Relaxed structures: Zn0.0625Cd0.9375Se/Zn0.1875Cd0.0625Mg0.75Se on Zn0.125Cd0.875Se(001)

Each layer is strained to the substrate's lattice, and an alloy is one quasirandom cell.

Bulk Zn0.1875Cd0.0625Mg0.75Se, strained in its (001) plane (1 Cd, 12 Mg, 16 Se and 3 Zn atoms), relaxed in r2SCAN+rVV10:
32
Lattice="8.5659 0 0 0 8.5659 0 0 0 11.2863" pbc="T T T"
Mg 4.295 4.289 0.72
Zn 8.552 8.542 0.729
Mg 4.285 8.562 0.706
Mg 8.564 4.285 0.759
Se 2.081 0 2.06
Se 6.479 8.511 2.1
Se 2.146 4.282 2.153
Se 6.431 4.347 2.195
Mg 2.115 2.111 3.526
Mg 6.452 2.114 3.526
Mg 2.115 6.456 3.524
Zn 6.431 6.468 3.503
Se 4.286 2.136 4.906
Se 4.344 6.441 4.859
Se 8.489 6.536 4.896
Se 0 2.026 4.961
Mg 4.31 4.296 6.303
Cd 8.562 4.301 6.333
Zn 8.544 8.543 6.344
Mg 4.293 8.563 6.308
Se 2.078 8.556 7.681
Se 6.48 8.564 7.709
Se 2.202 4.289 7.796
Se 6.381 4.284 7.822
Mg 2.115 2.11 9.173
Mg 6.454 2.112 9.176
Mg 2.115 6.455 9.173
Mg 6.45 6.454 9.18
Se 4.29 2.135 10.581
Se 4.282 6.433 10.57
Se 0.002 6.473 10.644
Se 8.561 2.076 10.664

A superlattice of the two layers (23 Cd, 18 Mg, 48 Se and 7 Zn atoms), relaxed in r2SCAN:
96
Lattice="8.5659 0 0 0 8.5659 0 0 0 35.3176" pbc="T T T"
Cd 4.302 4.299 0.698
Cd 8.551 4.295 0.734
Cd 4.296 8.549 0.748
Zn 8.543 8.546 0.753
Se 2.156 4.291 2.246
Se 2.028 8.546 2.157
Se 6.531 8.56 2.195
Se 6.414 4.283 2.282
Cd 2.127 2.111 3.754
Cd 6.44 2.114 3.789
Cd 2.128 6.445 3.782
Cd 6.44 6.447 3.797
Se 0.012 2.142 5.348
Se 4.274 2.135 5.321
Se 4.28 6.428 5.334
Se 0.006 6.421 5.361
Cd 0.006 0.002 6.901
Cd 4.283 0.002 6.891
Cd 0.005 4.279 6.912
Cd 4.283 4.279 6.905
Se 6.426 0.001 8.446
Se 2.146 0 8.45
Se 2.138 4.284 8.481
Se 6.434 4.283 8.477
Cd 2.119 2.125 10.025
Cd 6.455 2.125 10.024
Cd 2.119 6.442 10.028
Cd 6.455 6.442 10.026
Se 4.287 2.151 11.539
Se 4.286 6.418 11.544
Se 0.004 2.032 11.63
Se 0.005 6.539 11.635
Zn 0.008 0.006 13.06
Cd 4.284 0.004 13.08
Cd 0.006 4.283 13.059
Cd 4.282 4.282 13.103
Se 2.026 0.014 14.498
Se 6.547 0.008 14.486
Se 2.126 4.274 14.638
Se 6.444 4.281 14.626
Cd 6.468 2.097 16.125
Cd 2.1 6.473 16.112
Cd 6.467 6.474 16.107
Cd 2.096 2.097 16.153
Se 4.286 6.435 17.616
Se 4.296 2.139 17.656
Se 8.563 6.496 17.726
Se 8.549 2.072 17.768
Mg 4.287 8.551 19.041
Mg 4.296 4.306 19.061
Mg 8.554 4.303 19.092
Zn 8.544 8.543 19.11
Se 2.092 -0.001 20.409
Se 2.143 4.287 20.486
Se 6.425 4.355 20.538
Se 6.462 8.514 20.459
Mg 2.127 2.116 21.869
Mg 6.435 2.126 21.874
Mg 2.126 6.454 21.869
Zn 6.428 6.468 21.87
Se 4.338 6.438 23.23
Se 8.563 2.028 23.3
Se 4.281 2.137 23.272
Se 8.498 6.534 23.252
Mg 4.3 4.294 24.679
Cd 8.553 4.295 24.7
Zn 8.541 8.549 24.705
Mg 4.293 8.561 24.684
Se 6.474 0 26.08
Se 2.079 8.556 26.051
Se 2.196 4.282 26.172
Se 6.37 4.279 26.198
Mg 2.125 6.456 27.544
Mg 2.121 2.101 27.554
Mg 6.439 2.105 27.563
Mg 6.438 6.457 27.555
Se 4.285 2.131 28.978
Se 8.558 2.08 29.021
Se 4.279 6.431 28.952
Se 0 6.478 28.992
Mg 4.295 4.296 30.401
Mg 8.559 4.295 30.384
Mg 4.286 8.549 30.388
Zn 8.548 8.543 30.369
Se 2.068 8.562 31.714
Se 2.126 4.281 31.803
Se 6.448 4.344 31.847
Se 6.491 8.509 31.758
Mg 2.095 2.107 33.177
Mg 6.471 2.114 33.18
Mg 2.098 6.454 33.175
Zn 6.472 6.464 33.17
Se 4.284 2.122 34.507
Se 4.349 6.445 34.456
Se 8.502 6.535 34.606
Se 8.564 2.021 34.661
